Relaxed structures: Fr2LaAgBr6

In Fr2LaAgBr6, one Br atom in 18 was replaced by S, Cl or Se. All runs used one cell of 30 atoms, in which the atoms and the lattice relaxed.

Fr2LaAgBr6 (Fm-3m), relaxed in r2SCAN:
{"group": "Fm-3m", "cell": {"a": 11.55}, "sites": [["Ag", "4a", 0, 0, 0], ["Br", "24e", 0, 0, 0.2469], ["Fr", "8c", 0.25, 0.25, 0.25], ["La", "4b", 0, 0, 0.5]]}

Fr2LaAgBr6 (Fm-3m), relaxed in PBEsol:
{"group": "Fm-3m", "cell": {"a": 11.361}, "sites": [["Ag", "4a", 0, 0, 0], ["Br", "24e", 0, 0, 0.2457], ["Fr", "8c", 0.25, 0.25, 0.25], ["La", "4b", 0, 0, 0.5]]}

Fr2LaAgBr6 (Fm-3m), relaxed in r2SCAN+D3(BJ)-ATM:
{"group": "Fm-3m", "cell": {"a": 11.484}, "sites": [["Ag", "4a", 0, 0, 0], ["Br", "24e", 0, 0, 0.2464], ["Fr", "8c", 0.25, 0.25, 0.25], ["La", "4b", 0, 0, 0.5]]}

S substituting for Br in Fr2LaAgBr6 (Fm-3m), 1 in 18, spin-polarized, relaxed in r2SCAN:
30
Lattice="0 -5.7851 -5.7851 0 -5.7851 5.7851 -16.8977 0 -5.7851" pbc="T T T"
Br -11.27 -5.785 -8.638
Br -11.27 -8.638 -5.785
Br -14.038 -5.785 -5.785
Ag -11.244 -5.785 -5.785
Br -8.444 -5.785 -5.785
La -5.554 -5.785 -5.785
Br -2.586 -5.785 -5.785
Br -11.27 -2.932 -5.785
Fr -14.027 -8.678 -2.893
Fr -8.529 -8.678 -2.893
Fr -2.817 -8.678 -2.893
Br -11.27 -5.785 -2.932
Br -5.581 -5.785 -2.864
Br -0.001 -5.785 -2.934
Fr -14.027 -2.893 -2.893
Fr -8.529 -2.893 -2.893
Fr -2.817 -2.893 -2.893
Br -0.001 -8.719 0
Br -5.581 -8.649 0
Ag -16.646 -5.785 0
S -14.223 -5.785 0
La -11.551 -5.785 0
Br -8.533 -5.785 0
Ag -5.778 -5.785 0
Br -2.907 -5.785 0
La -0.009 -5.785 0
Br -5.581 -2.921 0
Br -0.001 -2.851 0
Br -5.581 -5.785 2.864
Br -0.001 -5.785 2.934

S substituting for Br in Fr2LaAgBr6 (Fm-3m), 1 in 18, spin-polarized, relaxed in r2SCAN+D3(BJ)-ATM:
30
Lattice="0 -5.7511 -5.7511 0 -5.7511 5.7511 -16.8145 0 -5.7511" pbc="T T T"
Br -11.212 -5.751 -8.582
Br -11.212 -8.582 -5.751
Br -13.963 -5.751 -5.751
Ag -11.183 -5.751 -5.751
Br -8.403 -5.751 -5.751
La -5.525 -5.751 -5.751
Br -2.57 -5.751 -5.751
Br -11.212 -2.92 -5.751
Fr -13.956 -8.627 -2.876
Fr -8.488 -8.627 -2.876
Fr -2.806 -8.627 -2.876
Br -11.212 -5.751 -2.92
Br -0.001 -5.751 -2.921
Fr -13.956 -2.876 -2.876
Fr -8.488 -2.876 -2.876
Fr -2.806 -2.876 -2.876
Br -5.554 -5.751 -2.84
Br -0.001 -8.672 0
Br -5.554 -8.591 0
Ag -16.572 -5.751 0
S -14.155 -5.751 0
La -11.496 -5.751 0
Br -8.49 -5.751 0
Ag -5.752 -5.751 0
Br -2.901 -5.751 0
La -0.009 -5.751 0
Br -5.554 -2.912 0
Br -0.001 -2.83 0
Br -5.554 -5.751 2.84
Br -0.001 -5.751 2.921

Cl substituting for Br in Fr2LaAgBr6 (Fm-3m), 1 in 18, relaxed in r2SCAN:
30
Lattice="0 -5.7752 -5.7752 0 -5.7752 5.7752 -17.196 0 -5.7752" pbc="T T T"
Br -17.158 -5.775 -8.703
Br -11.505 -5.775 -8.628
Br -17.158 -8.703 -5.775
Br -11.505 -8.628 -5.775
La -17.189 -5.775 -5.775
Br -14.282 -5.775 -5.775
Ag -11.455 -5.775 -5.775
Br -8.638 -5.775 -5.775
La -5.712 -5.775 -5.775
Br -2.793 -5.775 -5.775
Br -11.505 -2.922 -5.775
Br -17.158 -2.847 -5.775
Fr -14.333 -8.663 -2.888
Fr -8.62 -8.663 -2.888
Fr -2.861 -8.663 -2.888
Br -11.505 -5.775 -2.922
Br -5.729 -5.775 -2.853
Fr -14.333 -2.888 -2.888
Fr -8.62 -2.888 -2.888
Fr -2.861 -2.888 -2.888
Br -17.158 -5.775 -2.847
Br -5.729 -8.628 0
Ag -17.089 -5.775 0
Cl -14.319 -5.775 0
La -11.556 -5.775 0
Br -8.614 -5.775 0
Ag -5.778 -5.775 0
Br -2.908 -5.775 0
Br -5.729 -2.923 0
Br -5.729 -5.775 2.853

Cl substituting for Br in Fr2LaAgBr6 (Fm-3m), 1 in 18, relaxed in PBEsol:
30
Lattice="0 -5.6816 -5.6816 0 -5.6816 5.6816 -16.9137 0 -5.6816" pbc="T T T"
Br -16.876 -5.682 -8.576
Br -11.314 -5.682 -8.475
Br -16.876 -8.576 -5.682
Br -11.314 -8.475 -5.682
La -16.909 -5.682 -5.682
Br -14.039 -5.682 -5.682
Ag -11.268 -5.682 -5.682
Br -8.506 -5.682 -5.682
La -5.616 -5.682 -5.682
Br -2.73 -5.682 -5.682
Br -11.314 -2.888 -5.682
Br -16.876 -2.787 -5.682
Br -11.314 -5.682 -2.888
Fr -14.097 -8.522 -2.841
Fr -8.478 -8.522 -2.841
Fr -2.813 -8.522 -2.841
Br -16.876 -5.682 -2.787
Br -5.636 -5.682 -2.793
Fr -14.097 -2.841 -2.841
Fr -8.478 -2.841 -2.841
Fr -2.813 -2.841 -2.841
Br -5.636 -8.474 0
Ag -16.805 -5.682 0
Cl -14.098 -5.682 0
La -11.371 -5.682 0
Br -8.463 -5.682 0
Ag -5.686 -5.682 0
Br -2.876 -5.682 0
Br -5.636 -2.889 0
Br -5.636 -5.682 2.793

Cl substituting for Br in Fr2LaAgBr6 (Fm-3m), 1 in 18, relaxed in r2SCAN+D3(BJ)-ATM:
30
Lattice="0 -5.7426 -5.7426 0 -5.7426 5.7426 -17.0972 0 -5.7426" pbc="T T T"
Br -17.06 -5.743 -8.66
Br -11.438 -5.743 -8.574
Br -17.06 -8.66 -5.743
Br -11.438 -8.574 -5.743
La -17.091 -5.743 -5.743
Br -14.196 -5.743 -5.743
Ag -11.389 -5.743 -5.743
Br -8.592 -5.743 -5.743
La -5.677 -5.743 -5.743
Br -2.768 -5.743 -5.743
Br -11.438 -2.911 -5.743
Br -17.06 -2.826 -5.743
Fr -14.251 -8.614 -2.871
Fr -8.571 -8.614 -2.871
Fr -2.844 -8.614 -2.871
Br -11.438 -5.743 -2.911
Fr -14.251 -2.871 -2.871
Fr -8.571 -2.871 -2.871
Fr -2.844 -2.871 -2.871
Br -17.06 -5.743 -2.826
Br -5.697 -5.743 -2.831
Br -5.697 -8.573 0
Ag -16.987 -5.743 0
Cl -14.245 -5.743 0
La -11.491 -5.743 0
Br -8.56 -5.743 0
Ag -5.744 -5.743 0
Br -2.899 -5.743 0
Br -5.697 -2.912 0
Br -5.697 -5.743 2.831

Se substituting for Br in Fr2LaAgBr6 (Fm-3m), 1 in 18, spin-polarized, relaxed in r2SCAN:
30
Lattice="0 -5.7825 -5.7825 0 -5.7825 5.7825 -17.0682 0 -5.7825" pbc="T T T"
Br -11.351 -5.782 -8.632
Br -11.351 -8.632 -5.782
Br -14.191 -5.782 -5.782
Ag -11.367 -5.782 -5.782
Br -8.529 -5.782 -5.782
La -5.639 -5.782 -5.782
Br -2.675 -5.782 -5.782
Br -11.351 -2.933 -5.782
Fr -14.17 -8.674 -2.891
Fr -8.583 -8.674 -2.891
Fr -2.855 -8.674 -2.891
Br -11.351 -5.782 -2.933
Br -5.649 -5.782 -2.861
Br -0.032 -5.782 -2.928
Fr -14.17 -2.891 -2.891
Fr -8.583 -2.891 -2.891
Fr -2.855 -2.891 -2.891
Br -0.032 -8.71 0
Br -5.649 -8.644 0
Ag -16.931 -5.782 0
Se -14.376 -5.782 0
La -11.545 -5.782 0
Br -8.569 -5.782 0
Ag -5.786 -5.782 0
Br -2.922 -5.782 0
La -0.014 -5.782 0
Br -5.649 -2.921 0
Br -0.032 -2.854 0
Br -5.649 -5.782 2.861
Br -0.032 -5.782 2.928

Se substituting for Br in Fr2LaAgBr6 (Fm-3m), 1 in 18, spin-polarized, relaxed in PBEsol:
30
Lattice="0 -5.6938 -5.6938 0 -5.6938 5.6938 -16.7653 0 -5.6938" pbc="T T T"
Br -11.133 -5.694 -8.489
Br -11.133 -8.489 -5.694
Br -13.927 -5.694 -5.694
Ag -11.169 -5.694 -5.694
Br -8.394 -5.694 -5.694
La -5.537 -5.694 -5.694
Br -2.612 -5.694 -5.694
Br -11.133 -2.899 -5.694
Br -11.133 -5.694 -2.899
Br -0.045 -5.694 -2.887
Fr -13.912 -8.541 -2.847
Fr -8.438 -8.541 -2.847
Fr -2.802 -8.541 -2.847
Br -5.542 -5.694 -2.806
Fr -13.912 -2.847 -2.847
Fr -8.438 -2.847 -2.847
Fr -2.802 -2.847 -2.847
Br -0.045 -8.581 0
Br -5.542 -8.5 0
Ag -16.648 -5.694 0
Se -14.128 -5.694 0
La -11.342 -5.694 0
Br -8.395 -5.694 0
Ag -5.687 -5.694 0
Br -2.899 -5.694 0
La -0.023 -5.694 0
Br -5.542 -2.888 0
Br -0.045 -2.807 0
Br -5.542 -5.694 2.806
Br -0.045 -5.694 2.887

Se substituting for Br in Fr2LaAgBr6 (Fm-3m), 1 in 18, spin-polarized, relaxed in r2SCAN+D3(BJ)-ATM:
30
Lattice="0 -5.7476 -5.7476 0 -5.7476 5.7476 -16.9639 0 -5.7476" pbc="T T T"
Br -11.273 -5.748 -8.574
Br -11.273 -8.574 -5.748
Br -14.098 -5.748 -5.748
Ag -11.299 -5.748 -5.748
Br -8.483 -5.748 -5.748
La -5.606 -5.748 -5.748
Br -2.655 -5.748 -5.748
Br -11.273 -2.921 -5.748
Fr -14.071 -8.621 -2.874
Fr -8.54 -8.621 -2.874
Fr -2.842 -8.621 -2.874
Br -11.273 -5.748 -2.921
Br -0.032 -5.748 -2.919
Fr -14.071 -2.874 -2.874
Fr -8.54 -2.874 -2.874
Fr -2.842 -2.874 -2.874
Br -5.611 -5.748 -2.837
Br -0.032 -8.666 0
Br -5.611 -8.585 0
Ag -16.833 -5.748 0
Se -14.289 -5.748 0
La -11.491 -5.748 0
Br -8.522 -5.748 0
Ag -5.759 -5.748 0
Br -2.912 -5.748 0
La -0.013 -5.748 0
Br -5.611 -2.911 0
Br -0.032 -2.829 0
Br -5.611 -5.748 2.837
Br -0.032 -5.748 2.919
